Relaxed structures: ScPt2

In ScPt2, one Pt atom in 16 (next to 6 Pt and 6 Sc) was replaced by Ni or Zn. All runs used one cell of 24 atoms, in which the atoms and the lattice relaxed.

ScPt2 (Fddd), relaxed in r2SCAN:
{"group": "Fddd", "origin": 2, "cell": {"a": 5.606, "b": 5.607, "c": 24.898}, "sites": [["Pt", "16g", 0.125, 0.125, 0.0413], ["Pt", "16g", 0.125, 0.125, 0.3743], ["Sc", "16g", 0.125, 0.125, 0.5482]]}

ScPt2 (Fddd), relaxed in PBEsol:
{"group": "Fddd", "origin": 2, "cell": {"a": 5.574, "b": 5.574, "c": 24.666}, "sites": [["Pt", "16g", 0.125, 0.125, 0.0415], ["Pt", "16g", 0.125, 0.125, 0.3745], ["Sc", "16g", 0.125, 0.125, 0.5479]]}

ScPt2 (started in Fddd), relaxed in HSE06:
{"group": "I4_1/amd", "origin": 2, "cell": {"a": 3.96, "c": 24.882}, "sites": [["Pt", "8e", 0, 0.25, 0.1258], ["Pt", "8e", 0, 0.25, 0.2913], ["Sc", "8e", 0, 0.25, 0.7985]]}

ScPt2 (started in Fddd), relaxed in HSE12:
{"group": "I4_1/amd", "origin": 2, "cell": {"a": 3.957, "c": 24.872}, "sites": [["Pt", "8e", 0, 0.25, 0.1242], ["Pt", "8e", 0, 0.25, 0.7913], ["Sc", "8e", 0, 0.25, 0.2986]]}

Ni substituting for Pt (next to 6 Pt and 6 Sc) in ScPt2 (Fddd), 1 in 16, relaxed in r2SCAN:
24
Lattice="3.9525 3.9625 0 3.9519 -3.9619 0 1.9762 1.9813 -12.3893" pbc="T T T"
Sc 1.976 1.981 -10.508
Sc 5.928 1.982 -10.508
Pt 3.952 0 -10.327
Pt 3.952 3.963 -10.33
Pt 3.948 1.983 -8.273
Pt 7.908 1.98 -8.273
Sc 5.928 -0.004 -8.096
Sc 5.929 3.967 -8.096
Pt 3.952 0 -6.196
Pt 1.976 1.981 -6.153
Pt 5.928 1.982 -6.18
Pt 3.952 3.963 -6.196
Sc 1.976 -0.037 -4.281
Sc 5.928 0.038 -4.281
Pt 4.021 -1.981 -4.065
Pt 3.883 1.981 -4.065
Pt 5.928 1.982 -2.08
Ni 1.976 1.981 -2.002
Sc 3.952 0 -1.914
Sc 3.952 3.963 -1.914
Pt 3.959 -1.981 -0.049
Pt 1.976 0.019 -0.028
Pt 5.928 -0.018 -0.028
Pt 3.945 1.981 -0.049

Ni substituting for Pt (next to 6 Pt and 6 Sc) in ScPt2 (Fddd), 1 in 16, relaxed in PBEsol:
24
Lattice="3.9304 3.9373 0 3.9298 -3.9367 0 1.9652 1.9686 -12.2784" pbc="T T T"
Sc 1.965 1.969 -10.404
Sc 5.895 1.969 -10.405
Pt 3.93 0 -10.24
Pt 3.93 3.937 -10.243
Pt 3.927 1.97 -8.193
Pt 7.864 1.967 -8.193
Sc 5.894 -0.001 -8.032
Sc 5.896 3.939 -8.032
Pt 3.93 0 -6.139
Pt 1.965 1.969 -6.104
Pt 5.895 1.969 -6.123
Pt 3.93 3.937 -6.138
Sc 1.965 -0.026 -4.231
Sc 5.895 0.027 -4.231
Pt 3.985 -1.968 -4.042
Pt 3.875 1.969 -4.042
Pt 5.895 1.969 -2.054
Ni 1.965 1.969 -1.988
Sc 3.93 0 -1.904
Sc 3.93 3.937 -1.904
Pt 3.937 -1.968 -0.042
Pt 1.965 0.019 -0.028
Pt 5.895 -0.019 -0.028
Pt 3.924 1.969 -0.042

Ni substituting for Pt (next to 6 Pt and 6 Sc) in ScPt2 (Fddd), 1 in 16, relaxed in HSE06:
24
Lattice="3.9474 3.9583 0 3.9468 -3.9577 0 1.9737 1.9791 -12.389" pbc="T T T"
Sc 1.974 1.979 -10.513
Sc 5.921 1.979 -10.514
Pt 3.947 0 -10.324
Pt 3.947 3.958 -10.333
Pt 3.943 1.982 -8.271
Pt 7.899 1.977 -8.271
Sc 5.919 -0.002 -8.088
Sc 5.922 3.961 -8.088
Pt 3.947 0 -6.198
Pt 1.974 1.979 -6.153
Pt 5.921 1.979 -6.176
Pt 3.947 3.958 -6.198
Sc 1.974 -0.032 -4.288
Sc 5.921 0.033 -4.288
Pt 4.007 -1.979 -4.073
Pt 3.887 1.979 -4.073
Pt 5.921 1.979 -2.075
Ni 1.974 1.979 -2.017
Sc 3.947 0 -1.905
Sc 3.947 3.958 -1.905
Pt 3.957 -1.979 -0.049
Pt 1.973 0.014 -0.02
Pt 5.921 -0.014 -0.02
Pt 3.938 1.979 -0.049

Ni substituting for Pt (next to 6 Pt and 6 Sc) in ScPt2 (Fddd), 1 in 16, relaxed in HSE12:
24
Lattice="3.9431 3.955 0 3.9427 -3.9546 0 1.9715 1.9775 -12.3836" pbc="T T T"
Sc 1.972 1.977 -10.511
Sc 5.914 1.978 -10.513
Pt 3.943 0 -10.319
Pt 3.943 3.955 -10.328
Pt 3.938 1.981 -8.268
Pt 7.891 1.975 -8.268
Sc 5.913 -0.002 -8.082
Sc 5.916 3.958 -8.082
Pt 3.943 0 -6.196
Pt 5.914 1.978 -6.171
Pt 3.943 3.955 -6.196
Pt 1.972 1.977 -6.149
Sc 1.971 -0.032 -4.288
Sc 5.914 0.032 -4.288
Pt 4.003 -1.977 -4.071
Pt 3.882 1.978 -4.071
Pt 5.914 1.978 -2.074
Ni 1.972 1.977 -2.019
Sc 3.943 0 -1.902
Sc 3.943 3.955 -1.903
Pt 3.954 -1.977 -0.051
Pt 3.932 1.978 -0.051
Pt 1.971 0.013 -0.018
Pt 5.914 -0.013 -0.018

Zn substituting for Pt (next to 6 Pt and 6 Sc) in ScPt2 (Fddd), 1 in 16, relaxed in r2SCAN:
24
Lattice="3.9725 3.9883 0 3.9726 -3.9884 0 1.9862 1.9941 -12.3489" pbc="T T T"
Sc 1.986 1.994 -10.46
Sc 5.959 1.994 -10.45
Pt 3.973 0 -10.296
Pt 3.972 3.988 -10.316
Pt 3.971 1.997 -8.249
Pt 7.947 1.992 -8.249
Sc 5.96 -0.023 -8.075
Sc 5.958 4.011 -8.075
Pt 3.973 0 -6.174
Pt 5.959 1.994 -6.198
Pt 3.972 3.988 -6.173
Pt 1.986 1.994 -6.108
Sc 1.986 -0.103 -4.301
Sc 5.959 0.103 -4.301
Pt 4.089 -1.995 -4.023
Pt 3.857 1.995 -4.023
Pt 5.959 1.994 -2.086
Zn 1.986 1.994 -1.96
Sc 3.973 0 -1.907
Sc 3.972 3.988 -1.906
Pt 3.951 -1.994 -0.031
Pt 1.987 0.023 -0.048
Pt 5.958 -0.023 -0.048
Pt 3.995 1.994 -0.031

Zn substituting for Pt (next to 6 Pt and 6 Sc) in ScPt2 (Fddd), 1 in 16, relaxed in PBEsol:
24
Lattice="3.9488 3.9617 0 3.9489 -3.9618 0 1.9744 1.9809 -12.2437" pbc="T T T"
Sc 1.974 1.981 -10.36
Sc 5.923 1.981 -10.354
Pt 3.949 0 -10.212
Pt 3.949 3.962 -10.232
Pt 3.946 1.984 -8.172
Pt 7.9 1.978 -8.172
Sc 5.923 -0.016 -8.012
Sc 5.923 3.978 -8.012
Pt 3.949 0 -6.119
Pt 1.974 1.981 -6.066
Pt 5.923 1.981 -6.134
Pt 3.949 3.962 -6.118
Sc 1.975 -0.082 -4.25
Sc 5.923 0.082 -4.25
Pt 4.04 -1.982 -4.009
Pt 3.857 1.981 -4.009
Pt 5.923 1.981 -2.06
Zn 1.974 1.981 -1.959
Sc 3.949 0 -1.897
Sc 3.949 3.962 -1.897
Pt 3.929 -1.981 -0.026
Pt 1.975 0.022 -0.046
Pt 5.923 -0.023 -0.046
Pt 3.969 1.981 -0.026

Zn substituting for Pt (next to 6 Pt and 6 Sc) in ScPt2 (Fddd), 1 in 16, relaxed in HSE06:
24
Lattice="3.9681 3.9888 0 3.968 -3.9887 0 1.984 1.9944 -12.3394" pbc="T T T"
Sc 1.984 1.994 -10.455
Sc 5.952 1.994 -10.446
Pt 3.968 0 -10.289
Pt 3.968 3.989 -10.311
Pt 3.965 1.997 -8.242
Pt 7.939 1.992 -8.242
Sc 5.953 -0.023 -8.064
Sc 5.951 4.012 -8.064
Pt 3.968 0 -6.171
Pt 5.952 1.994 -6.192
Pt 3.968 3.989 -6.17
Pt 1.984 1.994 -6.102
Sc 1.984 -0.108 -4.308
Sc 5.952 0.108 -4.308
Pt 4.087 -1.994 -4.021
Pt 3.85 1.995 -4.021
Pt 5.952 1.994 -2.085
Sc 3.968 0 -1.899
Zn 1.984 1.994 -1.945
Sc 3.968 3.989 -1.898
Pt 3.945 -1.994 -0.035
Pt 1.985 0.019 -0.044
Pt 5.951 -0.019 -0.044
Pt 3.991 1.994 -0.035

Zn substituting for Pt (next to 6 Pt and 6 Sc) in ScPt2 (Fddd), 1 in 16, relaxed in HSE12:
24
Lattice="3.9642 3.9871 0 3.9641 -3.987 0 1.9821 1.9935 -12.3298" pbc="T T T"
Sc 1.982 1.994 -10.449
Sc 5.946 1.994 -10.44
Pt 3.964 0 -10.281
Pt 3.964 3.987 -10.303
Pt 3.961 1.996 -8.237
Pt 7.932 1.991 -8.237
Sc 5.947 -0.023 -8.057
Sc 5.945 4.01 -8.057
Pt 3.964 0 -6.166
Pt 5.946 1.994 -6.187
Pt 3.964 3.987 -6.166
Pt 1.982 1.994 -6.096
Sc 1.981 -0.11 -4.308
Sc 5.947 0.11 -4.308
Pt 4.087 -1.993 -4.015
Pt 3.841 1.994 -4.015
Pt 5.946 1.994 -2.085
Sc 3.964 0 -1.896
Zn 1.982 1.994 -1.937
Sc 3.964 3.987 -1.895
Pt 3.941 -1.993 -0.038
Pt 1.983 0.018 -0.043
Pt 5.945 -0.018 -0.043
Pt 3.987 1.993 -0.038
